Relaxed structures: Pnma Sr3GeO(010) on P63mc CdS(11-20)

1 cell of Sr3GeO(010) on 1 of CdS(11-20), with [100] along [0001]; the film is strained by +0.8% and −5.0% in the plane and +1.2% along its normal. The learned potential PET-MAD placed the film on the substrate, for up to three pairs of terminations. DFT then relaxed up to 6 Å on each side of the interface, with the rest of the substrate held and the rest of the film rigid, and the same atoms of each slab alone.

The interface (18 Cd, 10 Ge, 10 O, 18 S and 30 Sr atoms), relaxed in r2SCAN+rVV10:
86
Lattice="6.7608 0 0 0 7.1867 0 0 0 57.6" pbc="T T F"
S 0.743 2.268 6.906
S 4.123 4.918 6.91
Cd 3.047 2.802 7.525
Cd 6.428 4.382 7.524
Cd 6.753 1.165 9.027
Cd 3.371 6.02 9.031
S 4.187 1.238 9.128
S 0.806 5.948 9.127
S 0.809 2.373 11.149
Cd 3.357 2.417 11.221
S 4.19 4.813 11.15
Cd 6.738 4.767 11.221
Cd 0.003 1.198 13.246
S 4.223 1.198 13.246
S 0.842 5.989 13.246
Cd 3.383 5.989 13.246
S 0.842 2.396 15.321
Cd 3.383 2.396 15.321
Cd 0.003 4.791 15.321
S 4.223 4.791 15.321
Cd 0.003 1.198 17.396
S 4.223 1.198 17.396
S 0.842 5.989 17.396
Cd 3.383 5.989 17.396
S 0.869 2.471 19.405
S 4.254 4.743 19.415
Cd 3.408 2.352 19.495
Cd 0.037 4.876 19.552
Cd 0.014 1.288 21.437
Cd 3.323 5.893 21.434
S 4.217 1.095 21.562
S 0.799 6.072 21.657
Cd 3.143 2.363 23.479
S 0.698 2.665 23.46
S 4.192 4.637 23.462
Cd 6.647 5.106 24.024
Sr 5.901 1.108 25.195
Sr 2.709 6.223 25.237
O 3.582 1.201 25.338
Sr 2.998 2.113 27.408
Sr 6.411 4.996 27.662
Ge 6.451 1.817 28.231
Ge 3.054 5.247 28.248
Sr 1.371 7.133 30.219
Sr 4.742 7.146 30.208
O 6.431 5.346 30.489
O 3.053 1.704 30.588
Sr 4.728 3.53 30.645
Sr 1.363 3.509 30.655
Sr 3.093 1.321 33.018
Ge 6.377 1.729 33.017
Ge 3 5.311 33.019
Sr 6.479 5.718 33.017
Sr 1.214 3.333 35.272
Sr 4.599 3.704 35.268
O 3.078 1.725 35.565
O 6.459 5.315 35.569
Sr 4.937 0.11 35.86
Sr 1.562 6.925 35.862
Ge 6.537 1.718 38.114
Sr 3.063 2.125 38.113
Sr 6.441 4.916 38.115
Ge 3.159 5.321 38.116
Sr 4.937 0.111 40.367
Sr 1.561 6.927 40.367
O 3.078 1.723 40.664
O 6.458 5.317 40.662
Sr 1.215 3.332 40.956
Sr 4.597 3.706 40.96
Sr 3.093 1.321 43.212
Ge 6.377 1.729 43.211
Ge 3 5.311 43.213
Sr 6.479 5.718 43.211
Sr 1.218 3.314 45.435
Sr 4.579 3.703 45.444
O 3.086 1.763 45.687
O 6.471 5.28 45.797
Sr 4.911 0.13 46.114
Sr 1.557 6.988 46.12
Ge 6.597 1.657 48.205
Sr 6.452 4.719 48.285
Ge 3.25 5.548 48.305
Sr 3.074 2.515 48.624
Sr 1.525 7.155 50.349
Sr 4.91 0.19 50.417
O 3.134 1.386 50.664

The strained slab of Pnma Sr3GeO(010) alone (10 Ge, 10 O and 30 Sr atoms), relaxed in r2SCAN+rVV10:
50
Lattice="6.7608 0 0 0 7.1867 0 0 0 40.32" pbc="T T F"
Sr 5.795 1.649 7.486
Sr 2.929 6.188 7.6
O 3.661 1.097 7.715
Sr 2.999 2.008 9.803
Sr 6.427 5.061 10.056
Ge 6.465 1.813 10.457
Ge 3.065 5.212 10.481
Sr 1.393 7.116 12.441
Sr 4.754 7.137 12.433
O 6.446 5.326 12.653
O 3.066 1.691 12.755
Sr 1.381 3.49 12.883
Sr 4.737 3.514 12.88
Sr 3.105 1.306 15.221
Ge 6.389 1.714 15.221
Ge 3.013 5.295 15.223
Sr 6.491 5.703 15.22
Sr 1.226 3.318 17.475
Sr 4.611 3.689 17.472
O 3.09 1.71 17.768
O 6.471 5.3 17.773
Sr 4.949 0.095 18.063
Sr 1.574 6.91 18.066
Ge 6.55 1.703 20.318
Sr 3.075 2.11 20.317
Sr 6.453 4.9 20.318
Ge 3.171 5.306 20.319
Sr 4.949 0.096 22.57
Sr 1.573 6.912 22.57
O 3.091 1.708 22.867
O 6.47 5.302 22.866
Sr 1.227 3.317 23.16
Sr 4.61 3.691 23.163
Sr 3.105 1.306 25.415
Ge 6.389 1.714 25.415
Ge 3.013 5.295 25.416
Sr 6.491 5.703 25.414
Sr 1.23 3.299 27.638
Sr 4.591 3.688 27.648
O 3.098 1.748 27.89
O 6.484 5.265 28
Sr 4.923 0.115 28.317
Sr 1.569 6.973 28.323
Ge 6.609 1.641 30.409
Sr 6.464 4.703 30.488
Ge 3.262 5.532 30.509
Sr 3.087 2.5 30.828
Sr 4.923 0.175 32.62
Sr 1.537 7.14 32.552
O 3.146 1.37 32.868
